Relaxed structures from a DFT study of the aqueous cleavage of the Si-Si bond of Si(SiH3)(OH)2-SiH3 (a cluster model of silicon) by HF with H3O⁺; 3 further explicit waters, its parts already together

They can include metastable forms and fragments. Learned potentials proposed many of the starting structures.

The reactants' complex (1 F, 18 H, 6 O and 3 Si atoms, charge +1, singlet), relaxed in B3LYP-D4 in a continuum of water:
28
pbc="F F F"
O -1.81 -0.734 0.16
Si -1.412 0.239 -1.149
O -0.897 1.736 -0.595
Si -3.294 0.513 -2.541
Si 0.454 -0.78 -2.142
F 0.085 0.933 3.201
O -0.2 -1.226 2.227
O 0.982 2.084 1.25
O 3.046 0.69 0.683
O 2.227 -1.868 1.41
H -2.701 -0.673 0.544
H -1.55 2.443 -0.456
H -3.751 -0.816 -3.022
H -2.931 1.358 -3.707
H -4.396 1.167 -1.786
H 0.011 -2.025 -2.821
H 1.04 0.139 -3.151
H 1.482 -1.12 -1.128
H 0.593 1.627 2.112
H -0.08 -0.25 2.699
H -0.788 -1.097 1.427
H 0.707 -1.517 1.898
H 0.298 1.974 0.526
H 1.817 1.541 0.978
H 2.817 -0.245 0.9
H 3.258 0.689 -0.264
H 2.757 -2.307 2.096
H 2.235 -2.474 0.65

The products' complex (1 F, 18 H, 6 O and 3 Si atoms, charge +1, singlet), relaxed in B3LYP-D4 in a continuum of water:
28
pbc="F F F"
O -1.181 -0.152 -0.989
Si -0.878 -1.733 -0.583
O 0.261 -1.761 0.556
Si -0.27 -3.068 -2.402
Si 1.464 1.069 -2.589
F -2.278 -2.294 0.027
O 1.53 1.857 1.471
O -2.03 0.897 2.688
O 0.404 -0.32 2.786
O -0.945 1.895 0.635
H -1.809 0.048 -1.703
H 0.779 0.059 -3.431
H -1.164 -2.774 -3.549
H -0.399 -4.498 -2.026
H 1.135 -2.778 -2.779
H 1.919 0.444 -1.323
H 0.541 2.19 -2.293
H 2.645 1.591 -3.324
H 0.948 0.444 2.487
H 0.032 1.95 0.898
H 1.866 2.662 1.899
H 2.19 1.622 0.798
H -2.22 1.518 3.409
H -1.228 0.392 2.965
H 0.268 -1.234 1.405
H 0.89 -0.736 3.515
H -1.022 1.144 -0.032
H -1.45 1.564 1.485

An intermediate (1 F, 18 H, 6 O and 3 Si atoms, charge +1, singlet), relaxed in B3LYP-D4 in a continuum of water:
28
pbc="F F F"
O -1.13 0.54 -0.911
Si -0.09 -0.82 -1.086
O 0.718 -1.316 0.353
Si 0.466 -1.678 -3.225
Si -1.914 -2.475 -0.817
F 1.226 0.344 -1.268
O 1.986 2.268 0.349
O -0.641 1.345 3.03
O 1.609 0.339 2.068
O -0.593 2.486 0.642
H -2.074 0.342 -0.823
H 0.283 -2.021 0.855
H 1.251 -0.785 -4.125
H -0.775 -2.067 -3.956
H 1.256 -2.933 -3.051
H -3.167 -2.056 -1.525
H -2.348 -2.784 0.587
H -1.563 -3.804 -1.41
H 1.923 1.13 1.525
H 0.405 2.607 0.542
H 1.911 1.661 -0.425
H 2.703 2.898 0.175
H -1.363 0.72 3.213
H -0.587 1.924 3.809
H 1.283 -0.358 1.369
H 0.781 0.66 2.545
H -0.835 1.718 -0.012
H -0.723 2.117 1.571
